Relaxed structures from a DFT study of NH3 adsorbed on bare TiN(111), ending in Ti

They can include metastable forms and reference structures, such as a clean host or a free molecule. Learned potentials proposed many of the starting structures, and made any amorphous part.

A slab (H3N37O12Ti48, net moment 7.1 μB), relaxed in rev-vdW-DF2 with the first 48 atoms held:
100
Lattice="10.362 0 0 -5.181 8.9737 0 0 0 25.035" pbc="T T F"
O 1.727 0 5.007
O 6.908 0 5.007
O -0.863 1.496 5.007
O 4.317 1.496 5.007
O 1.727 2.991 5.007
O 6.908 2.991 5.007
O -0.863 4.487 5.007
O 4.317 4.487 5.007
O -3.454 5.982 5.007
O 1.727 5.982 5.007
O -0.863 7.479 5.007
O 4.317 7.479 5.007
Ti 3.454 0 5.958
Ti 8.635 0 5.958
Ti 0.863 1.496 5.958
Ti 6.045 1.496 5.958
Ti -1.727 2.991 5.958
Ti 3.454 2.991 5.958
Ti 0.863 4.487 5.958
Ti 6.045 4.487 5.958
Ti -1.727 5.982 5.958
Ti 3.454 5.982 5.958
Ti -4.317 7.479 5.958
Ti 0.863 7.479 5.958
N 0 0 7.18
N 5.181 0 7.18
N 2.591 1.496 7.18
N 7.772 1.496 7.18
N 0 2.991 7.18
N 5.181 2.991 7.18
N -2.591 4.487 7.18
N 2.591 4.487 7.18
N 0 5.982 7.18
N 5.181 5.982 7.18
N -2.591 7.479 7.18
N 2.591 7.479 7.18
Ti 1.727 0 8.401
Ti 6.908 0 8.401
Ti -0.863 1.496 8.401
Ti 4.317 1.496 8.401
Ti 1.727 2.991 8.401
Ti 6.908 2.991 8.401
Ti -0.863 4.487 8.401
Ti 4.317 4.487 8.401
Ti -3.454 5.982 8.401
Ti 1.727 5.982 8.401
Ti -0.863 7.479 8.401
Ti 4.317 7.479 8.401
N 3.454 0.001 9.641
N 8.64 0.003 9.641
N 0.864 1.496 9.641
N 6.046 1.499 9.637
N -1.726 2.995 9.639
N 3.455 2.994 9.639
N 0.865 4.49 9.638
N 6.045 4.493 9.641
N -1.727 5.988 9.641
N 3.459 5.986 9.641
N -4.316 7.481 9.644
N 0.866 7.481 9.639
Ti 5.182 0 10.876
Ti 2.592 1.499 10.876
Ti 7.773 1.498 10.876
Ti -0.001 2.993 10.877
Ti 5.18 2.992 10.876
Ti -2.589 4.486 10.876
Ti 2.591 4.487 10.876
Ti 0.002 5.985 10.876
Ti 5.186 5.992 10.893
Ti -2.598 7.479 10.894
Ti 2.589 7.479 10.876
Ti -5.177 8.968 10.894
N 6.907 0.004 12.105
N -0.86 1.499 12.105
N 4.321 1.502 12.105
N 1.731 2.998 12.105
N 6.912 2.993 12.105
N -0.86 4.488 12.105
N 4.32 4.492 12.105
N -3.454 5.992 12.126
N 1.727 5.987 12.105
N -0.862 7.482 12.105
N 4.325 7.483 12.126
N -3.455 8.973 12.125
Ti 3.469 0.017 13.205
Ti 8.626 0.014 13.204
Ti 0.871 1.517 13.205
Ti 6.049 1.505 13.216
Ti -1.721 2.997 13.217
Ti 3.46 3.001 13.217
Ti 0.869 4.496 13.216
Ti 6.051 4.482 13.204
Ti -1.711 5.982 13.205
Ti 3.446 5.986 13.205
Ti 0.865 7.487 13.217
Ti -4.314 7.485 13.314
N -4.312 7.487 15.567
H 5.622 6.629 15.935
H -3.355 7.546 15.934
H 5.521 8.287 15.935

A slab (H3N37O12Ti48, net moment 6.7 μB), relaxed in vdW-DF2 with the first 48 atoms held:
100
Lattice="10.6041 0 0 -5.3021 9.1834 0 0 0 25.62" pbc="T T F"
O 1.768 0 5.124
O 7.069 0 5.124
O -0.883 1.531 5.124
O 4.418 1.531 5.124
O 1.768 3.061 5.124
O 7.069 3.061 5.124
O -0.883 4.592 5.124
O 4.418 4.592 5.124
O -3.535 6.122 5.124
O 1.768 6.122 5.124
O -0.883 7.653 5.124
O 4.418 7.653 5.124
Ti 3.534 0 6.098
Ti 8.837 0 6.098
Ti 0.883 1.531 6.098
Ti 6.186 1.531 6.098
Ti -1.768 3.061 6.098
Ti 3.534 3.061 6.098
Ti 0.883 4.592 6.098
Ti 6.186 4.592 6.098
Ti -1.768 6.122 6.098
Ti 3.534 6.122 6.098
Ti -4.418 7.653 6.098
Ti 0.883 7.653 6.098
N 0 0 7.348
N 5.302 0 7.348
N 2.651 1.531 7.348
N 7.953 1.531 7.348
N 0 3.061 7.348
N 5.302 3.061 7.348
N -2.651 4.592 7.348
N 2.651 4.592 7.348
N 0 6.122 7.348
N 5.302 6.122 7.348
N -2.651 7.653 7.348
N 2.651 7.653 7.348
Ti 1.768 0 8.597
Ti 7.069 0 8.597
Ti -0.883 1.531 8.597
Ti 4.418 1.531 8.597
Ti 1.768 3.061 8.597
Ti 7.069 3.061 8.597
Ti -0.883 4.592 8.597
Ti 4.418 4.592 8.597
Ti -3.535 6.122 8.597
Ti 1.768 6.122 8.597
Ti -0.883 7.653 8.597
Ti 4.418 7.653 8.597
N 3.534 0 9.863
N 8.842 0.002 9.863
N 0.884 1.53 9.863
N 6.187 1.533 9.859
N -1.766 3.064 9.86
N 3.536 3.064 9.861
N 0.885 4.594 9.859
N 6.186 4.597 9.863
N -1.769 6.128 9.863
N 3.539 6.126 9.863
N -4.417 7.655 9.868
N 0.885 7.655 9.86
Ti 2.654 1.536 11.125
Ti 7.954 1.533 11.127
Ti -0.002 3.062 11.127
Ti 5.3 3.061 11.127
Ti -2.649 4.588 11.125
Ti 2.652 4.59 11.127
Ti 0.001 6.125 11.127
Ti 5.308 6.133 11.149
Ti -2.662 7.653 11.15
Ti 2.646 7.653 11.125
Ti -5.297 9.174 11.15
Ti 0.001 9.182 11.127
N 7.068 0.003 12.386
N -0.88 1.532 12.387
N 4.421 1.536 12.386
N 1.771 3.067 12.386
N 7.073 3.062 12.386
N -0.88 4.592 12.386
N 4.421 4.596 12.386
N -3.535 6.13 12.408
N 1.766 6.126 12.386
N -0.884 7.656 12.387
N 4.425 7.657 12.408
N -3.536 9.181 12.408
Ti 3.549 0.018 13.511
Ti 8.826 0.012 13.511
Ti 6.19 1.539 13.523
Ti 0.892 1.552 13.511
Ti -1.761 3.065 13.526
Ti 3.541 3.071 13.527
Ti 0.889 4.6 13.523
Ti 6.193 4.585 13.511
Ti -1.752 6.119 13.511
Ti 3.525 6.125 13.511
Ti 0.884 7.66 13.526
Ti -4.415 7.659 13.648
N -4.413 7.661 15.954
H 5.677 6.86 16.325
H -3.462 7.617 16.325
H -4.851 8.507 16.325

A slab (H3N37O12Ti48, net moment 7.9 μB), relaxed in RPBE with the first 48 atoms held:
100
Lattice="10.4686 0 0 -5.2343 9.066 0 0 0 25.2925" pbc="T T F"
O 1.745 0 5.059
O 6.979 0 5.059
O -0.872 1.512 5.059
O 4.361 1.512 5.059
O 1.745 3.022 5.059
O 6.979 3.022 5.059
O -0.872 4.533 5.059
O 4.361 4.533 5.059
O -3.489 6.044 5.059
O 1.745 6.044 5.059
O -0.872 7.555 5.059
O 4.361 7.555 5.059
Ti 3.489 0 6.02
Ti 8.724 0 6.02
Ti 0.872 1.512 6.02
Ti 6.107 1.512 6.02
Ti -1.745 3.022 6.02
Ti 3.489 3.022 6.02
Ti 0.872 4.533 6.02
Ti 6.107 4.533 6.02
Ti -1.745 6.044 6.02
Ti 3.489 6.044 6.02
Ti -4.361 7.555 6.02
Ti 0.872 7.555 6.02
N 0 0 7.254
N 5.234 0 7.254
N 2.617 1.512 7.254
N 7.852 1.512 7.254
N 0 3.022 7.254
N 5.234 3.022 7.254
N -2.617 4.533 7.254
N 2.617 4.533 7.254
N 0 6.044 7.254
N 5.234 6.044 7.254
N -2.617 7.555 7.254
N 2.617 7.555 7.254
Ti 1.745 0 8.487
Ti 6.979 0 8.487
Ti -0.872 1.512 8.487
Ti 4.361 1.512 8.487
Ti 1.745 3.022 8.487
Ti 6.979 3.022 8.487
Ti -0.872 4.533 8.487
Ti 4.361 4.533 8.487
Ti -3.489 6.044 8.487
Ti 1.745 6.044 8.487
Ti -0.872 7.555 8.487
Ti 4.361 7.555 8.487
N 3.489 0.001 9.742
N 8.729 0.003 9.742
N 0.873 1.511 9.742
N 6.108 1.514 9.738
N -1.743 3.026 9.739
N 3.491 3.025 9.739
N 0.874 4.536 9.738
N 6.108 4.539 9.741
N -1.745 6.05 9.742
N 3.494 6.048 9.742
N -4.36 7.559 9.747
N 0.875 7.558 9.739
Ti 5.235 0 10.99
Ti 2.619 1.515 10.989
Ti 7.853 1.514 10.989
Ti -0.001 3.023 10.99
Ti 5.234 3.023 10.989
Ti -2.616 4.531 10.989
Ti 2.618 4.533 10.989
Ti 0.001 6.047 10.989
Ti 5.24 6.054 11.009
Ti -2.625 7.556 11.01
Ti 2.615 7.556 10.989
Ti -5.229 9.059 11.01
N 6.978 0.005 12.229
N -0.868 1.514 12.23
N 4.366 1.519 12.228
N 1.749 3.03 12.228
N 6.984 3.024 12.229
N -0.868 4.535 12.229
N 4.365 4.539 12.23
N 1.745 6.049 12.229
N -0.872 7.56 12.23
N 1.744 -0.001 12.254
N -3.489 6.054 12.254
N 4.37 7.561 12.254
Ti 3.506 0.019 13.339
Ti 8.715 0.015 13.338
Ti 0.881 1.535 13.339
Ti 6.112 1.521 13.348
Ti -1.737 3.028 13.35
Ti 0.879 4.543 13.348
Ti 6.114 4.528 13.339
Ti -1.727 6.044 13.338
Ti 3.481 6.048 13.338
Ti 0.874 7.565 13.35
Ti 3.496 3.034 13.351
Ti -4.357 7.563 13.461
N -4.358 7.56 15.772
H 5.643 6.729 16.145
H -3.405 7.571 16.145
H 5.624 8.38 16.145
